Relaxed surfaces of Ba4ZnN3F (I4mm)

Miller indices refer to the conventional cell with roughly a = 4.1 Å, c = 24.1 Å. A slab's termination, or an adsorbate's site, needn't be the most stable one. Unless it was free, the lattice is the bulk crystal's, which may come from another functional.

A (110) slab (16 Ba, 4 F, 12 N and 4 Zn atoms), relaxed in r2SCAN+rVV10 with the first 18 atoms held:
36
Lattice="5.7426 0 0 -2.8713 12.0643 0 0 0 24.4138" pbc="T T F"
N 2.871 1.753 10.771
Ba 0 2.12 10.771
Ba 2.871 4.541 10.771
N 0 4.874 10.771
Ba 0 7.321 10.771
F 2.871 7.469 10.771
N 0 10.172 10.771
Ba 2.871 10.19 10.771
Zn 0 12.015 10.771
N 0 1.753 13.643
Ba 2.871 2.12 13.643
Ba 0 4.541 13.643
N 2.871 4.874 13.643
Ba 2.871 7.321 13.643
F 0 7.469 13.643
Ba 0 10.19 13.643
N 2.871 10.172 13.643
Zn 2.871 12.015 13.643
Ba 2.871 7.317 7.803
Ba 2.871 2.234 7.85
Zn -2.871 12.061 7.919
N 0 1.817 8.009
Ba 0 4.548 8.009
Ba 0 10.179 8.02
N 2.871 4.864 8.098
F 0 7.505 8.069
N 2.871 10.211 8.061
N 0 4.864 16.316
F 2.871 7.505 16.345
N 2.871 1.817 16.405
Ba 2.871 4.548 16.404
N 0 10.211 16.353
Ba 2.871 10.179 16.393
Zn 0 12.061 16.495
Ba 0 2.234 16.564
Ba 0 7.317 16.61

A (110) slab (24 Ba, 6 F, 18 N and 6 Zn atoms), relaxed in r2SCAN+rVV10 with the first 18 atoms held:
54
Lattice="5.7426 0 0 -2.8713 12.0643 0 0 0 30.1564" pbc="T T F"
N 0 1.753 13.643
Ba 2.871 2.12 13.643
Ba 0 4.541 13.643
N 2.871 4.874 13.643
Ba 2.871 7.321 13.643
F 0 7.469 13.643
Ba 0 10.19 13.643
N 2.871 10.172 13.643
Zn 2.871 12.015 13.643
N 2.871 1.753 16.514
Ba 0 2.12 16.514
Ba 2.871 4.541 16.514
N 0 4.874 16.514
Ba 0 7.321 16.514
F 2.871 7.469 16.514
N 0 10.172 16.514
Ba 2.871 10.19 16.514
Zn 0 12.015 16.514
Ba 2.871 2.225 7.834
Ba 2.871 7.298 7.788
Zn 2.871 12.019 7.898
N 0 1.772 8.001
Ba 0 4.534 7.984
Ba 0 10.15 7.958
N 2.871 10.167 8.033
N 2.871 4.845 8.097
F 0 7.477 8.089
N 0 10.189 10.637
N 2.872 1.769 10.711
Ba 0 2.084 10.749
N 0 4.838 10.651
Ba 2.871 10.175 10.739
Zn 0 12.035 10.696
Ba 2.871 4.545 10.771
Ba 0 7.291 10.79
F 2.871 7.467 10.767
N 0 1.769 19.445
Ba 2.871 2.084 19.408
Ba 0 4.545 19.385
Ba 2.871 7.291 19.366
F 0 7.467 19.39
Ba 0 10.175 19.418
N 2.871 4.838 19.506
N 2.871 10.189 19.52
Zn 2.871 12.035 19.461
N 0 4.845 22.059
F 2.871 7.477 22.068
N 0 10.167 22.123
N 2.872 1.772 22.155
Ba 2.871 4.534 22.172
Ba 2.871 10.15 22.198
Ba 0 2.225 22.322
Zn 0 12.019 22.259
Ba 0 7.298 22.368
